Relaxed structures: In0.3125Ga0.6875As/Al0.75Ga0.25As0.9375P0.0625 on GaAs(001)

Each layer is strained to the substrate's lattice, and an alloy is one quasirandom cell.

A superlattice of the two layers (Al19As47Ga20In9P), relaxed in r2SCAN:
96
Lattice="7.9917 0 0 0 7.9917 0 0 0 34.6996" pbc="T T T"
In 0.031 4.003 0.778
Ga 3.961 4.016 0.799
In 0.037 7.983 0.77
In 3.961 7.981 0.791
As 5.905 4.079 2.25
As 6.002 7.906 2.34
As 2.08 3.992 2.376
As 1.992 0.011 2.465
Ga 2.013 2.019 3.844
In 5.983 2.02 3.806
Ga 2.008 5.979 3.82
Ga 5.982 5.972 3.765
As 4.021 5.989 5.215
As 7.965 5.974 5.202
As 0.081 2.008 5.326
As 3.916 1.999 5.344
Ga 4.002 4.032 6.673
Ga 7.985 4.028 6.678
Ga 4.001 7.952 6.671
Ga 7.984 7.952 6.675
As 2.001 4.096 8.037
As 5.975 0 8.122
As 5.989 3.998 8.103
As 2.01 7.889 8.055
Ga 5.971 2.014 9.548
Ga 2.016 5.979 9.534
Ga 5.977 5.981 9.539
In 2.021 2.009 9.551
As 0.014 5.993 10.888
As 7.894 1.99 11.009
As 3.983 5.913 10.978
As 4.092 2.094 11.102
In 0.009 4.033 12.567
Ga 3.999 4.045 12.561
In 0.011 7.946 12.577
In 3.996 7.958 12.57
As 2.096 4.001 14.117
As 5.903 4.117 14.064
As 2.008 0.006 14.223
As 5.996 7.874 14.173
Ga 2.028 2.027 15.588
In 5.981 2.028 15.581
Ga 2.02 5.974 15.582
Ga 5.976 5.965 15.627
As 0.014 5.967 17.003
As 3.985 5.991 17.047
As 0.102 2.019 17.075
As 3.91 2.001 17.118
Al 0.025 7.975 18.424
Al 0.024 4.008 18.464
Ga 3.973 4.012 18.483
Al 3.976 7.977 18.479
As 6.01 -0.001 19.842
As 1.989 4.012 19.909
As 6.003 3.994 19.858
As 1.985 7.973 19.891
Al 1.991 1.996 21.287
Al 6.002 1.996 21.269
Al 1.996 5.994 21.315
Al 5.998 5.993 21.266
As 4.001 1.992 22.677
As 7.988 1.994 22.703
As 4.01 5.998 22.689
As 7.98 5.996 22.697
Al 4 0.003 24.098
Ga 4 3.991 24.094
Ga 7.988 4.002 24.112
Al 7.989 7.984 24.115
As 2.005 4.005 25.515
As 5.988 4.007 25.519
As 2.007 7.98 25.508
As 5.986 7.979 25.512
Al 1.995 1.994 26.898
Ga 5.993 1.996 26.9
Al 2.038 5.997 26.941
Al 5.952 5.998 26.946
As 3.995 1.994 28.296
As 7.99 1.987 28.314
P 3.996 5.996 28.298
As 7.99 6.004 28.314
Al 7.984 -0.001 29.746
Ga 3.999 4.036 29.655
Al 7.983 3.996 29.699
Al 4 7.95 29.665
As 2.032 0.002 31.109
As 2.008 3.995 31.072
As 5.978 4.003 31.095
As 5.955 7.986 31.133
Al 2.033 2.017 32.507
Al 5.953 2.017 32.523
Al 2.019 5.976 32.487
Al 5.963 5.976 32.534
As 0.005 2.001 33.843
As 0.018 5.99 33.836
As 3.965 5.901 33.948
As 3.984 2.096 33.979
